Relaxed surfaces of Tl2Mg7Zn15Te24 (P1)

Miller indices refer to the conventional cell with roughly a = 11.6 Å, b = 11.6 Å, c = 14.5 Å, alpha = 120.2°, beta = 120.2°, gamma = 69.7°. A slab's termination, or an adsorbate's site, needn't be the most stable one. Unless it was free, the lattice is the bulk crystal's, which may come from another functional.

A (1-10) slab (14 Mg, 48 Te, 4 Tl and 30 Zn atoms), relaxed in r2SCAN with the first 32 atoms held:
96
Lattice="14.6417 0 0 -2.8632 15.1576 0 0 0 25.8556" pbc="T T F"
Te 0.452 1.635 11.597
Mg 3.214 1.973 11.739
Zn 13.847 3.894 11.676
Te 11.254 3.276 11.784
Mg 9.884 5.715 11.834
Te 3.32 6.929 11.784
Te -0.922 8.885 11.837
Tl 1.909 9.445 11.815
Zn -2.084 11.288 11.759
Te 1.83 14.63 11.803
Zn 4.452 15.135 11.831
Te 7.143 5.255 11.913
Zn 5.925 7.617 11.884
Te 9.948 10.883 11.867
Te 5.761 12.842 11.929
Mg 8.519 13.347 11.96
Te 7.953 1.539 13.895
Zn 10.622 1.764 13.939
Te -0.089 5.244 13.895
Tl 1.822 0.306 14.007
Zn 2.543 5.653 14.03
Te 6.628 9.033 13.987
Zn 9.257 9.495 14.03
Te -1.284 12.412 13.957
Zn 1.247 13.144 13.985
Zn 6.57 3.827 14.08
Te 10.581 7.16 14.149
Zn -1.417 7.534 14.125
Zn 5.322 11.336 14.061
Te 9.312 14.847 14.139
Te 3.932 3.366 14.151
Te 2.675 10.893 14.211
Tl 6.199 7.993 6.597
Te 0.716 1.442 7.02
Te 7.425 5.036 7.039
Te -0.943 9.132 7.086
Te 3.064 7.137 7.246
Te 5.735 12.768 7.223
Te 11.342 3.206 7.365
Te 9.698 10.842 7.426
Te 1.769 14.643 7.374
Zn 1.521 9.048 7.836
Zn 3.13 1.556 7.93
Zn 9.784 5.224 7.91
Zn 13.863 3.343 7.962
Zn 12.221 11.034 8.009
Zn 8.195 12.877 8.008
Zn 4.291 14.763 8.041
Mg -0.002 0.095 9.341
Mg 13.163 7.599 9.32
Mg 6.698 3.939 9.402
Zn 2.609 5.764 9.355
Zn 10.634 1.909 9.529
Te 3.951 3.452 9.501
Te 2.442 10.98 9.455
Te -0.015 5.256 9.556
Te 10.45 7.18 9.558
Mg 5.258 11.351 9.574
Zn 1.138 13.325 9.553
Te 9.052 14.728 9.589
Te 8.004 1.41 9.694
Te 6.552 8.926 9.707
Zn 9.101 9.542 9.663
Te -1.476 12.801 9.672
Te 11.255 3.486 15.978
Zn 8.517 13.358 16.116
Te 1.757 14.76 16.145
Mg 7.356 0.036 16.179
Te 7.345 5.227 16.221
Te 3.182 7.11 16.155
Te 9.777 10.985 16.166
Te 5.901 12.759 16.249
Mg 5.905 7.654 16.33
Te -0.708 8.903 16.28
Mg -2.119 11.327 16.345
Mg -0.633 3.945 16.353
Zn 9.944 5.817 16.354
Zn 1.904 9.429 16.365
Zn 3.422 2.037 16.491
Te 0.8 1.62 16.728
Tl 10.59 1.52 17.874
Zn 6.547 3.473 17.907
Zn 5.038 10.931 17.888
Mg 0.99 12.85 17.94
Zn 11.731 14.723 17.935
Zn 13.082 7.148 17.978
Mg 9.021 9.092 17.979
Mg 2.457 5.269 18.057
Te 10.581 6.93 18.635
Te 2.553 10.696 18.578
Te 9.205 14.395 18.553
Te 7.878 1.365 18.65
Te 4.149 3.198 18.746
Te 6.412 8.932 18.744
Te -1.612 12.66 18.735
Te -0.169 5.176 18.814

A (1-10) slab (14 Mg, 48 Te, 4 Tl and 30 Zn atoms), relaxed in r2SCAN with the first 32 atoms held:
96
Lattice="14.6417 0 0 -2.8632 15.1576 0 0 0 26.0432" pbc="T T F"
Te 11.188 3.38 11.697
Zn 8.485 13.342 11.69
Mg 4.434 15.152 11.704
Te 3.131 7.068 11.795
Mg 5.867 7.552 11.809
Te 9.793 10.991 11.757
Te 5.873 12.798 11.807
Te 1.695 14.72 11.784
Mg -0.694 3.882 11.878
Te 7.3 5.127 11.896
Zn 9.895 5.717 11.907
Te -0.723 8.862 11.915
Zn 1.883 9.396 11.937
Mg -2.107 11.298 11.917
Zn 3.281 1.99 12.027
Te 0.669 1.526 12.148
Te 6.36 9.208 13.895
Mg 9.122 9.546 14.038
Zn 5.113 11.467 13.974
Te 7.848 1.3 14.136
Tl 10.68 1.86 14.114
Zn 6.687 3.704 14.058
Te 10.601 7.046 14.101
Zn -1.419 7.55 14.129
Te 2.52 10.849 14.083
Mg 1.15 13.288 14.133
Te 9.227 14.502 14.083
Zn 0.054 0.032 14.183
Te 4.077 3.299 14.165
Te -0.111 5.257 14.227
Te -1.592 12.828 14.211
Mg 2.648 5.762 14.259
Tl 2.151 9.899 6.719
Te 3.227 6.892 7.249
Te 0.616 1.497 7.259
Te 11.308 3.227 7.261
Te 9.769 10.664 7.281
Te 5.576 12.625 7.343
Te 1.789 14.487 7.322
Te 7.12 5.091 7.352
Te -0.877 8.88 7.38
Zn 12.232 10.797 7.941
Mg 3.29 1.587 8.02
Zn 13.751 3.501 8.025
Mg 9.742 5.373 8.016
Zn 5.65 7.145 7.95
Mg 8.204 12.758 7.977
Zn 4.263 14.73 7.984
Zn 10.549 2.023 9.447
Te 7.949 1.537 9.491
Zn 2.622 5.824 9.497
Te 6.527 9.046 9.522
Te -1.344 12.64 9.544
Zn 6.587 3.904 9.622
Te -0.032 5.323 9.61
Zn -1.375 7.687 9.603
Zn 9.157 9.499 9.58
Zn 5.089 11.359 9.649
Zn 1.36 13.198 9.597
Te 9.022 14.837 9.629
Tl 0.151 0.009 9.67
Te 10.593 7.224 9.836
Te 2.513 10.852 9.791
Te 3.951 3.446 9.887
Te 7.32 5.164 16.128
Te -0.768 9.111 16.203
Te 5.828 12.827 16.155
Te 0.703 1.54 16.25
Zn 3.363 1.982 16.404
Te 11.313 3.443 16.447
Zn -0.66 3.855 16.435
Zn 9.851 5.817 16.357
Zn 1.913 9.565 16.391
Te 9.831 10.95 16.351
Zn 12.477 11.385 16.434
Zn 8.444 13.225 16.408
Te 1.832 14.783 16.397
Te 3.216 7.239 16.506
Zn 4.497 15.102 16.464
Tl 6.291 8.08 16.972
Zn 10.433 1.46 17.941
Mg 6.419 3.351 17.937
Zn 2.294 5.335 17.973
Mg 12.92 7.235 17.98
Zn 1.017 12.846 17.96
Mg 11.631 14.724 17.968
Zn 8.972 9.451 18.379
Mg 5.239 11.29 18.418
Te 3.758 3.277 18.642
Te 10.248 7.131 18.598
Te 2.485 10.851 18.623
Te 8.976 14.572 18.592
Te 7.981 1.209 18.67
Te -0.178 5.059 18.706
Te -1.46 12.591 18.662
Te 7.121 10.133 19.945

A (001) slab (7 Mg, 24 Te, 2 Tl and 15 Zn atoms), relaxed in r2SCAN with the first 19 atoms held:
48
Lattice="11.6973 0 0 -4.0432 10.9874 0 0 0 25.0242" pbc="T T F"
Te 1.487 5.792 10.308
Te 4.238 9.167 10.441
Te 10.657 2.183 10.554
Zn 4.046 1.233 11.437
Mg 6.624 4.9 11.62
Zn -2.484 8.701 11.694
Te 0.001 9.611 11.905
Te 6.464 2.148 12.009
Te 9.173 6.024 11.972
Zn 4.918 8.944 12.94
Zn -0.238 1.458 12.969
Tl 2.393 5.131 12.966
Te 2.344 2.244 13.256
Te 7.449 9.806 13.363
Te 5.017 6.249 13.49
Zn 7.35 1.657 14.449
Zn -1.838 5.273 14.426
Mg 0.865 9.142 14.486
Te 9.817 2.636 14.699
Te 7.587 1.531 7.419
Te 1.096 8.94 7.539
Te -1.698 5.102 7.551
Tl 5.378 8.554 7.572
Zn 5.306 0.489 7.887
Zn 7.645 4.056 7.954
Mg -1.36 7.795 8.029
Te 3.341 1.909 8.902
Te 5.794 5.557 8.96
Te 8.241 9.081 9.154
Zn 3.505 4.484 9.3
Mg 0.936 0.73 9.445
Mg 8.156 0.948 10.134
Zn -1.073 4.82 10.105
Zn 1.705 8.552 10.116
Te 3.454 10.016 14.784
Te 0.62 6.318 14.865
Zn 3.424 1.788 16.014
Zn 5.905 5.351 16.012
Mg -3.28 9.089 16.031
Te 8.342 6.315 16.25
Te 5.838 2.746 16.263
Te -0.767 10.196 16.372
Zn 2.184 5.357 16.79
Zn 4.728 8.96 16.842
Mg -0.459 1.682 16.876
Te 1.782 3.007 17.694
Te 4.242 6.582 17.703
Te 6.676 10.207 17.918

A (010) slab (14 Mg, 48 Te, 4 Tl and 30 Zn atoms), relaxed in r2SCAN with the first 55 atoms held:
96
Lattice="11.6973 0 0 4.3484 12.6638 0 0 0 34.2798" pbc="T T F"
Mg 0.639 0.418 11.511
Te 6.464 3.921 11.805
Mg 8.158 1.715 12.163
Te 2.344 5.098 12.227
Zn 4.046 3.025 12.407
Te 9.817 6.575 12.458
Zn 11.459 4.515 12.827
Te 5.723 8.035 12.894
Te 13.186 9.178 13.041
Zn 7.35 5.948 13.249
Zn 3.218 7.255 13.547
Te 9.218 10.997 13.748
Mg 10.701 8.688 14.071
Te 5.114 12.585 14.171
Mg 6.638 10.276 14.502
Te 8.281 0.869 14.789
Te 4.044 2.387 14.981
Tl 3.56 10.1 15.098
Zn 5.776 0.371 15.254
Te 11.492 3.798 15.397
Zn 1.56 1.823 15.725
Te 7.501 5.298 15.83
Zn 8.961 3.06 16.012
Te 3.207 6.732 16.236
Mg 4.908 4.552 16.462
Te 10.639 8.056 16.803
Mg 12.358 5.884 17.049
Te 6.521 9.379 17.231
Zn 8.185 7.294 17.484
Te 14.017 10.713 17.808
Te 9.879 12.035 17.815
Zn 4.001 8.669 18.025
Te 1.519 0.984 18.282
Zn 11.575 10.007 18.345
Te 9.06 2.463 18.696
Zn 7.376 11.481 18.653
Te 4.639 3.759 19.149
Mg 10.667 0.205 19.165
Tl 6.436 1.527 19.503
Te 12.319 5.056 19.74
Zn 2.205 2.918 19.97
Te 8.128 6.416 20.002
Zn 9.806 4.39 20.401
Te 4.026 7.762 20.493
Zn 5.659 5.693 20.681
Te 11.642 9.234 20.859
Zn 13.237 7.119 21.196
Te 7.352 10.787 21.211
Mg 9.03 8.598 21.542
Te 14.855 12.101 21.836
Mg 4.852 9.895 22.194
Te 6.388 0.615 22.258
Zn 12.438 11.205 22.438
Te 2.163 2.091 22.489
Zn 3.805 0.031 22.858
Te 9.727 1.454 7.079
Te 5.673 2.656 7.394
Te 1.506 3.882 7.797
Te 9.17 5.518 8.196
Zn 7.46 1.122 8.358
Zn 15.055 12.336 8.433
Te 4.997 6.931 8.561
Zn 3.467 2.44 8.664
Zn 10.707 3.497 8.698
Te 12.254 8.271 8.914
Mg 6.659 4.732 9.046
Tl 2.377 6.13 9.385
Te 8.315 9.556 9.552
Zn 9.881 7.418 9.846
Te 4.101 10.758 10.178
Zn 6.019 8.59 10.269
Te 11.658 12.262 10.472
Zn 13.194 10.04 10.553
Te 3.284 1.032 10.841
Zn 9.15 11.484 11.071
Te 10.654 2.581 11.229
Te 9.728 3.448 22.913
Te 5.706 4.913 23.233
Zn 11.447 1.433 23.338
Zn 7.188 2.818 23.642
Te 13.218 6.419 23.777
Mg 10.541 5.882 23.868
Mg 3.198 4.144 24.123
Te 8.661 7.773 24.261
Zn 14.06 8.665 24.702
Te 4.883 8.987 24.876
Zn 9.751 9.925 24.961
Te 12.291 10.505 25.091
Te 8.107 11.889 25.446
Zn 5.448 11.407 25.473
Mg 9.017 0.321 25.687
Te 11.63 0.935 25.958
Mg 4.708 1.722 26.318
Te 7.355 2.336 26.287
Tl 5.947 5.586 26.456
Te 3.222 3.852 26.839

A (100) slab (14 Mg, 48 Te, 4 Tl and 30 Zn atoms), relaxed in r2SCAN with the first 54 atoms held:
96
Lattice="11.7078 0 0 -4.3199 12.6412 0 0 0 34.2922" pbc="T T F"
Te 4.265 6.786 11.648
Zn -1.636 10.153 11.831
Zn 5.937 8.827 11.986
Te 0.242 5.271 12.141
Zn 1.805 7.42 12.407
Te 7.705 3.77 12.555
Mg 9.341 5.99 12.918
Te 3.47 2.472 13.177
Mg 5.144 4.67 13.26
Te 11.075 1.204 13.503
Zn 1.017 3.286 13.777
Te 2.465 12.521 13.76
Zn 8.602 1.835 14.14
Te -1.631 11.029 14.336
Te 6.092 9.654 14.567
Zn 4.293 0.477 14.784
Te 1.621 8.101 15.016
Zn 7.628 11.822 14.973
Tl 3.399 10.342 15.403
Te 9.199 6.703 15.626
Te 4.931 5.747 15.764
Mg -0.893 8.931 15.973
Zn 6.698 7.647 16.228
Te 1.027 4.08 16.317
Te 8.715 2.482 16.654
Zn 2.544 6.216 16.666
Zn -1.443 4.602 17.052
Te 4.569 1.273 17.24
Te -4.104 12.345 17.568
Tl 7.056 4.786 17.748
Mg 1.953 1.883 17.879
Te 3.255 11.014 18.22
Mg 9.397 0.504 18.418
Te -0.824 9.651 18.648
Te 6.706 8.317 18.847
Zn 0.693 11.855 18.764
Te 2.538 6.93 19.228
Zn -3.337 10.381 19.16
Zn 4.235 8.944 19.61
Te -1.526 5.403 19.667
Zn 0.064 7.53 20.025
Te 5.846 3.907 20.434
Te 1.632 2.63 20.59
Mg 7.54 6.116 20.551
Mg 3.334 4.805 20.9
Te 9.222 1.307 21.102
Zn -0.816 3.381 21.272
Te 0.757 12.55 21.38
Te -3.403 11.226 21.688
Zn 6.724 1.951 21.871
Zn 2.589 0.625 22.026
Te 4.282 9.71 22.181
Zn 5.844 11.86 22.447
Te 0.037 8.209 22.595
Tl 3.496 0.973 7.391
Te 3.698 7.907 7.35
Te 8.252 9.92 7.903
Te -0.703 6.514 7.991
Te 6.973 5.325 8.443
Mg 5.527 9.546 8.466
Te 2.702 3.905 8.734
Mg 1.346 8.108 8.73
Zn 4.484 5.954 8.996
Zn 8.708 7.266 8.991
Te 10.255 2.462 9.051
Te 6.192 1.032 9.5
Zn 0.122 4.503 9.497
Te -2.59 11.772 9.838
Zn 7.885 3.258 9.857
Mg 4.09 2.419 10.523
Te 4.958 10.949 10.734
Mg 11.031 0.489 10.759
Te 0.875 9.556 11.075
Zn 2.432 11.714 11.181
Te 8.432 8.133 11.508
Mg 1.663 10.392 22.895
Te 7.451 7.029 23.179
Mg -2.46 9.17 23.413
Te 3.267 5.656 23.56
Te -0.785 4.194 23.816
Zn 4.951 7.701 23.887
Zn 8.464 4.815 23.953
Zn 4.242 3.391 24.282
Zn 0.705 6.344 24.389
Te 6.778 2.87 24.486
Te 2.581 1.441 24.611
Te 10.316 0.098 25.016
Mg 7.652 0.356 25.184
Zn -1.026 11.774 25.53
Te 1.511 11.053 25.674
Zn 6.601 10.402 25.887
Te -2.575 9.836 26.127
Te 5.047 8.401 26.418
Zn 2.462 8.584 26.418
Tl 0.212 2.798 26.49
Te 0.75 6.822 26.892
